Relaxed structures: R-3m CdCN2(01-12) on P21/c TaON(100)

3 cells of CdCN2(01-12) on 2 of TaON(100), with [01-1-1] along [010]; the film is strained by −2.4% and −4.6% in the plane and +4.9% along its normal. The learned potential PET-MAD placed the film on the substrate, for up to three pairs of terminations. DFT then relaxed up to 6 Å on each side of the interface, with the rest of the substrate held and the rest of the film rigid, and the same atoms of each slab alone.

The interface (21 C, 21 Cd, 74 N, 32 O and 32 Ta atoms), relaxed in r2SCAN+rVV10:
180
Lattice="5.0313 0 0 0 10.3478 0 0 0 53.76" pbc="T T F"
O 1.169 0.209 7.353
O 1.349 2.797 7.353
O 1.169 5.383 7.353
O 1.349 7.971 7.353
Ta 2.158 1.402 8.495
Ta 0.357 3.987 8.498
Ta 2.158 6.575 8.495
Ta 0.357 9.161 8.498
N 3.767 0.172 9.086
N 3.779 2.757 9.088
N 3.767 5.346 9.086
N 3.779 7.931 9.088
N 1.295 0.059 9.84
N 1.22 2.645 9.841
N 1.295 5.233 9.84
N 1.22 7.819 9.841
Ta 4.754 1.399 10.455
Ta 2.793 3.986 10.453
Ta 4.754 6.573 10.455
Ta 2.793 9.16 10.453
O 3.395 2.288 11.581
O 4.152 4.875 11.58
O 3.395 7.462 11.581
O 4.152 10.049 11.58
O 0.858 1.373 12.234
O 1.659 3.96 12.232
O 0.858 6.547 12.234
O 1.659 9.134 12.232
Ta 2.291 2.242 13.338
Ta 0.225 4.829 13.338
Ta 2.291 7.416 13.338
Ta 0.225 10.003 13.338
N 3.742 0.995 14.069
N 3.805 3.582 14.069
N 3.742 6.169 14.069
N 3.805 8.756 14.069
N 1.29 0.886 14.628
N 1.226 3.473 14.628
N 1.29 6.06 14.628
N 1.226 8.647 14.628
Ta 4.807 2.226 15.359
Ta 2.74 4.813 15.359
Ta 4.807 7.4 15.359
Ta 2.74 9.987 15.359
O 4.168 0.496 16.483
O 3.379 3.083 16.483
O 4.168 5.67 16.483
O 3.379 8.257 16.483
O 0.864 2.208 17.101
O 1.652 4.795 17.101
O 0.864 7.382 17.101
O 1.652 9.969 17.101
Ta 0.225 0.478 18.225
Ta 2.291 3.065 18.225
Ta 0.225 5.652 18.225
Ta 2.291 8.239 18.225
N 3.742 1.818 18.957
N 3.805 4.405 18.957
N 3.742 6.992 18.957
N 3.805 9.579 18.957
N 1.29 1.709 19.516
N 1.226 4.296 19.516
N 1.29 6.883 19.516
N 1.226 9.47 19.516
Ta 2.74 0.463 20.247
Ta 4.807 3.049 20.247
Ta 2.74 5.636 20.247
Ta 4.807 8.223 20.247
O 3.358 9.067 21.349
O 4.174 1.332 21.356
O 3.389 3.918 21.381
O 4.17 6.484 21.373
O 1.639 0.436 21.973
O 0.893 3.029 22.002
O 1.646 5.608 22.023
O 0.846 8.194 21.992
Ta 0.259 1.328 23.093
Ta 0.239 6.449 23.148
Ta 2.246 9.048 23.082
Ta 2.288 3.907 23.155
N 3.8 0.058 23.687
N 3.783 2.659 23.798
N 3.704 7.802 23.773
N 3.808 5.228 23.866
N 1.259 7.725 24.436
N 1.23 10.308 24.418
N 1.293 2.534 24.466
N 1.254 5.126 24.503
Ta 2.824 1.281 25.029
Ta 4.709 9.085 24.993
Ta 4.771 3.89 25.197
Ta 2.791 6.529 25.204
O 4.044 7.659 26.241
O 3.582 10.15 26.163
O 3.768 2.404 26.258
O 3.708 5.069 26.316
N 1.554 6.7 27.142
N 0.902 3.678 27.327
N 0.902 0.183 27.701
C 1.921 3.715 28.048
C 2.306 6.967 28.067
Cd 4.732 5.524 28.225
Cd 4.529 1.998 28.29
Cd 4.392 8.997 28.256
C 1.927 0.249 28.372
N 2.876 3.747 28.805
N 3.154 7.217 28.924
N 2.982 0.342 28.99
N 0.011 5.44 30.489
N 4.994 2.059 30.558
N 0.001 8.916 30.561
Cd 3.508 3.754 31.09
C 1.061 5.454 31.128
Cd 3.558 0.304 31.208
C 1.023 2.054 31.178
Cd 3.583 7.192 31.188
C 1.058 8.909 31.181
N 2.076 2.044 31.801
N 2.101 5.472 31.772
N 2.115 8.9 31.803
N 4.072 0.253 33.486
N 4.072 3.702 33.486
N 4.072 7.151 33.486
C 0.1 0.324 34.095
Cd 2.614 2.05 34.095
C 0.1 3.774 34.095
Cd 2.614 5.5 34.095
C 0.1 7.223 34.095
Cd 2.614 8.949 34.095
N 1.16 0.392 34.705
N 1.16 3.841 34.705
N 1.16 7.29 34.705
N 2.943 1.977 36.446
N 2.943 5.427 36.446
N 2.943 8.876 36.446
Cd 1.484 0.326 37.056
C 4.002 2.049 37.056
Cd 1.484 3.775 37.056
C 4.002 5.498 37.056
Cd 1.484 7.224 37.056
C 4.002 8.947 37.056
N 0.031 2.117 37.666
N 0.031 5.566 37.666
N 0.031 9.015 37.666
N 1.814 0.253 39.407
N 1.814 3.702 39.407
N 1.814 7.151 39.407
C 2.873 0.324 40.017
Cd 0.355 2.05 40.016
C 2.873 3.774 40.017
Cd 0.355 5.5 40.016
C 2.873 7.223 40.017
Cd 0.355 8.949 40.016
N 3.933 0.392 40.626
N 3.933 3.841 40.626
N 3.933 7.29 40.626
N 0.83 2.074 42.337
N 0.83 5.523 42.337
N 0.83 8.972 42.337
C 1.912 2.074 42.909
C 1.912 5.524 42.909
C 1.912 8.973 42.909
Cd 4.44 0.349 42.967
Cd 4.44 3.799 42.967
Cd 4.44 7.248 42.967
N 2.99 2.075 43.485
N 2.99 5.524 43.485
N 2.99 8.973 43.485
N 4.81 0.354 45.378
N 4.81 3.804 45.378
N 4.81 7.253 45.378
Cd 3.331 2.078 45.802
Cd 3.331 5.527 45.802
Cd 3.331 8.976 45.802
C 0.903 0.353 45.898
C 0.903 3.802 45.898
C 0.903 7.251 45.898
N 2.006 0.35 46.408
N 2.006 3.8 46.408
N 2.006 7.249 46.408

The strained slab of R-3m CdCN2(01-12) alone (21 C, 21 Cd and 42 N atoms), relaxed in r2SCAN+rVV10:
84
Lattice="5.0313 0 0 0 10.3478 0 0 0 32" pbc="T T F"
N 0.915 0.3 6.624
N 0.915 3.749 6.624
N 0.915 7.199 6.624
C 2.009 0.301 7.159
Cd 4.614 2.026 7.242
C 2.009 3.751 7.159
Cd 4.614 5.475 7.242
C 2.009 7.2 7.159
Cd 4.614 8.924 7.242
N 3.128 0.302 7.693
N 3.128 3.752 7.693
N 3.128 7.201 7.693
N 4.97 2.027 9.548
N 4.97 5.476 9.548
N 4.97 8.925 9.548
Cd 3.515 0.303 10.086
C 1.011 2.027 10.137
Cd 3.516 3.753 10.086
C 1.011 5.476 10.137
Cd 3.515 7.202 10.086
C 1.011 8.925 10.137
N 2.088 2.028 10.721
N 2.088 5.477 10.721
N 2.088 8.926 10.721
N 4.029 0.261 12.429
N 4.029 3.71 12.429
N 4.029 7.159 12.429
C 0.056 0.332 13.039
Cd 2.57 2.058 13.038
C 0.056 3.781 13.039
Cd 2.57 5.507 13.038
C 0.056 7.231 13.039
Cd 2.57 8.957 13.038
N 1.116 0.4 13.649
N 1.116 3.849 13.649
N 1.116 7.298 13.649
N 2.899 1.985 15.39
N 2.899 5.434 15.39
N 2.899 8.884 15.39
Cd 1.44 0.333 15.999
C 3.958 2.057 16
Cd 1.44 3.783 15.999
C 3.958 5.506 16
Cd 1.44 7.232 15.999
C 3.958 8.955 16
N 5.018 2.124 16.609
N 5.018 5.574 16.609
N 5.018 9.023 16.609
N 1.77 0.261 18.351
N 1.77 3.71 18.351
N 1.77 7.159 18.351
C 2.829 0.332 18.961
Cd 0.311 2.058 18.96
C 2.829 3.781 18.961
Cd 0.311 5.507 18.96
C 2.829 7.231 18.961
Cd 0.311 8.957 18.96
N 3.889 0.4 19.57
N 3.889 3.849 19.57
N 3.889 7.298 19.57
N 0.786 2.082 21.281
N 0.786 5.531 21.281
N 0.786 8.98 21.281
Cd 4.396 0.357 21.911
C 1.868 2.082 21.852
Cd 4.396 3.806 21.911
C 1.868 5.531 21.852
Cd 4.396 7.255 21.911
C 1.868 8.98 21.852
N 2.945 2.082 22.428
N 2.945 5.532 22.428
N 2.945 8.981 22.428
N 4.766 0.362 24.322
N 4.766 3.811 24.322
N 4.766 7.261 24.322
Cd 3.287 2.085 24.746
Cd 3.287 5.535 24.746
Cd 3.287 8.984 24.746
C 0.859 0.361 24.842
C 0.859 3.81 24.842
C 0.859 7.259 24.842
N 1.962 0.358 25.352
N 1.962 3.807 25.352
N 1.962 7.257 25.352
